Relaxed point defects in GaTi3NdSrPb2O12 (P1)

Each is one defect in a periodic cell, named by the atoms that it adds and removes. Nearby atoms may have rearranged, and its site needn't be the most stable one. Unless it was free, the lattice is the bulk crystal's, which may come from another functional.

Al in place of one Ti atom (AlGa4Nd4O48Pb8Sr4Ti11, charge -1), relaxed in r2SCAN:
80
Lattice="7.821 -0.021 -7.8174 -7.7947 7.8499 -0.0006 7.8361 0.0201 7.8189" pbc="T T T"
Ga 0.054 7.808 -7.793
O 3.64 3.826 -5.862
Pb 2.025 5.812 -5.869
O 7.734 0.152 -5.823
Pb 5.87 1.916 -5.765
O 5.937 3.795 -4.128
O 2.001 7.766 -4.068
O 3.732 1.883 -3.951
O -0.148 5.865 -3.985
Ti 0.035 3.886 -3.878
Ga 3.951 3.871 -3.884
Ti 7.865 3.885 -3.879
O 4.172 5.881 -3.855
Al -3.86 7.82 -3.886
Ti 0.02 7.809 -3.882
Ti 3.973 7.819 -3.884
O 8.038 1.946 -3.782
O 5.861 0.045 -3.738
O 1.962 4.006 -3.65
Nd -1.954 5.919 -2.028
Nd 5.898 5.91 -1.978
O 0.157 7.672 -1.957
O -3.963 7.797 -1.957
Sr 2.029 1.857 -1.939
Pb 5.887 1.946 -1.928
Sr 9.837 1.855 -1.921
O 4.247 3.997 -1.915
O -0.256 4.1 -1.936
O 7.57 4.091 -1.933
Pb 1.986 5.804 -1.908
O 3.844 7.791 -1.926
O 1.992 3.737 -0.225
O 9.817 3.725 -0.205
O -1.924 7.577 -0.167
O 5.903 7.588 -0.17
O -0.111 1.978 -0.143
O 7.683 1.973 -0.134
O 4.069 1.951 0.005
O 11.908 1.951 0.017
Ti -3.846 3.9 0.025
Ti 0.053 3.9 0.032
Ti 3.977 3.898 0.028
Ti 7.898 3.907 0.021
O -4.011 5.872 0.036
O 3.822 5.874 0.043
Ti -3.854 7.826 -0.03
Ga 0.062 7.829 0.023
Ti 3.966 7.824 0.07
O 2.003 0.243 0.214
O 9.83 0.26 0.213
O -1.923 4.107 0.237
O 5.898 4.101 0.243
O 0.205 5.846 0.178
O 8.003 5.839 0.18
O 4.067 0.032 1.968
O 11.878 0.021 2
O 7.748 0.172 2.003
Nd 2.026 1.877 2.043
Pb 5.95 1.965 1.98
O 0.342 3.72 1.975
O 8.158 3.711 1.979
O 3.642 3.842 1.954
Pb 2.045 5.83 1.986
Sr -1.915 5.957 1.97
Sr 5.893 5.953 1.99
Nd 9.876 1.883 2.081
O 5.943 3.823 3.69
O -0.132 5.884 3.835
O 2.047 7.774 3.78
O 3.731 1.942 3.892
Ga 3.963 3.941 3.926
Ti 0.115 7.825 3.944
O 8.053 1.962 4.038
O 4.176 5.936 3.986
O 5.902 0.055 4.113
O 1.969 4.039 4.168
Pb 2.06 5.856 5.84
Pb 5.911 1.971 5.93
O 4.248 4.013 5.907
O 0.173 7.687 5.868

Al in place of one Ti atom (AlGa4Nd4O48Pb8Sr4Ti11, charge +1), loosely relaxed in r2SCAN:
80
Lattice="7.821 -0.021 -7.8174 -7.7947 7.8499 -0.0006 7.8361 0.0201 7.8189" pbc="T T T"
Ga 0.085 7.794 -7.784
Pb 5.984 1.932 -5.859
O 3.65 3.79 -5.892
Pb 2.164 5.728 -5.786
O -0.21 7.795 -5.764
O 5.917 3.86 -4.071
O 2.012 7.772 -4.094
O 7.958 1.917 -3.997
O 4.067 5.913 -4.049
O 3.634 1.888 -3.93
Ga 3.969 3.825 -3.894
Ti -0.001 3.906 -3.862
Ti 7.828 3.86 -3.868
Ti 0.238 7.78 -3.87
Ti 4.056 7.826 -3.806
O 1.942 4.077 -3.75
O -0.278 5.938 -3.736
O -2.488 7.762 -3.041
O -3.749 7.637 -2.153
O 7.925 0.111 -1.969
Sr 1.989 1.906 -1.968
Sr 9.841 1.899 -1.899
O -0.173 3.851 -1.943
O 7.654 3.903 -1.942
O 4.127 4.165 -1.942
Pb 2.115 5.719 -1.907
Nd 5.995 5.838 -1.883
O 3.843 7.691 -1.935
Pb 6.031 1.93 -1.764
Nd -1.823 5.787 -1.789
O 4.016 1.956 -0.181
O 1.983 3.767 -0.183
O 9.829 3.84 -0.202
O -1.924 7.728 -0.169
O 5.894 7.69 -0.214
O 11.843 1.973 -0.09
O 0.014 5.842 -0.109
O 7.859 5.876 -0.139
Ti 4.008 3.843 0.01
Ti -3.819 3.857 0.01
Ti 7.933 3.949 0.046
Ga 0.101 7.819 0.039
O 2.022 0.235 0.125
O -0.081 1.964 0.123
O 7.8 2.006 0.107
Ti 0.108 3.901 0.058
O 5.895 4.072 0.128
O -3.886 5.919 0.104
O 3.884 5.877 0.142
Ti -3.823 7.817 0.139
Ti 3.969 7.789 0.083
O 9.845 0.22 0.227
O -1.929 4.039 0.174
O 3.658 3.712 1.913
O 11.972 0.119 1.978
O 4.036 0.182 1.955
Nd 2.043 1.925 2.006
Pb 6.035 1.937 2.038
Nd 9.826 1.948 2.019
O 0.257 3.918 1.973
O 8.089 4.002 1.956
Pb 2.136 5.779 2.029
Sr -1.836 5.884 2.01
Sr 5.938 5.873 1.983
O -0.118 7.833 1.993
O 3.932 5.899 3.648
O 5.923 3.871 3.728
O 1.99 7.814 3.709
Al 3.793 7.82 3.749
O 8.032 2.009 3.768
Ga 3.974 3.919 3.911
Ti 0.115 7.798 3.929
O 3.713 1.931 3.961
O 5.89 0.068 4.072
O 1.944 3.974 4.123
O -0.131 5.895 4.052
O 7.926 0.152 5.832
Pb 2.121 5.703 5.819
O 4.156 4.179 5.884
Pb 6.013 1.849 5.989
